Relaxed structures: Nb3Ir3Ge2Si

In Nb3Ir3Ge2Si, every Nb atom was replaced by Ti, V or Ta. Each began in the structure of Nb3Ir3Ge2Si, and the atoms and the lattice relaxed within its symmetry.

Nb3Ir3Ge2Si (P-62m), relaxed in r2SCAN (VASP):
{"group": "P-62m", "cell": {"a": 6.467, "c": 3.811}, "sites": [["Ge", "2d", "1/3", "2/3", 0.5], ["Ir", "3g", 0, 0.2484, 0.5], ["Nb", "3f", 0, 0.5889, 0], ["Si", "1a", 0, 0, 0]]}

V3Ir3Ge2Si (P-62m), spin-polarized, relaxed in PBEsol (GPAW):
{"group": "P-62m", "cell": {"a": 6.31, "c": 3.707}, "sites": [["Ge", "2d", "1/3", "2/3", 0.5], ["Ir", "3g", 0, 0.2494, 0.5], ["Si", "1a", 0, 0, 0], ["V", "3f", 0, 0.5882, 0]]}

Ta3Ir3Ge2Si (P-62m), relaxed in PBEsol (GPAW):
{"group": "P-62m", "cell": {"a": 6.433, "c": 3.791}, "sites": [["Ge", "2d", "1/3", "2/3", 0.5], ["Ir", "3g", 0, 0.2491, 0.5], ["Si", "1a", 0, 0, 0], ["Ta", "3f", 0, 0.5887, 0]]}

V3Ir3Ge2Si (P-62m), held on the lattice of Nb3Ir3Ge2Si, spin-polarized, relaxed in r2SCAN (VASP):
{"group": "P-62m", "cell": {"a": 6.467, "c": 3.811}, "sites": [["Ge", "2d", "1/3", "2/3", 0.5], ["Ir", "3g", 0, 0.2478, 0.5], ["Si", "1a", 0, 0, 0], ["V", "3f", 0, 0.5911, 0]]}

V3Ir3Ge2Si (P-62m), held on the lattice of Nb3Ir3Ge2Si, spin-polarized, relaxed in PBEsol (GPAW):
{"group": "P-62m", "cell": {"a": 6.437, "c": 3.79}, "sites": [["Ge", "2d", "1/3", "2/3", 0.5], ["Ir", "3g", 0, 0.2486, 0.5], ["Si", "1a", 0, 0, 0], ["V", "3f", 0, 0.5894, 0]]}
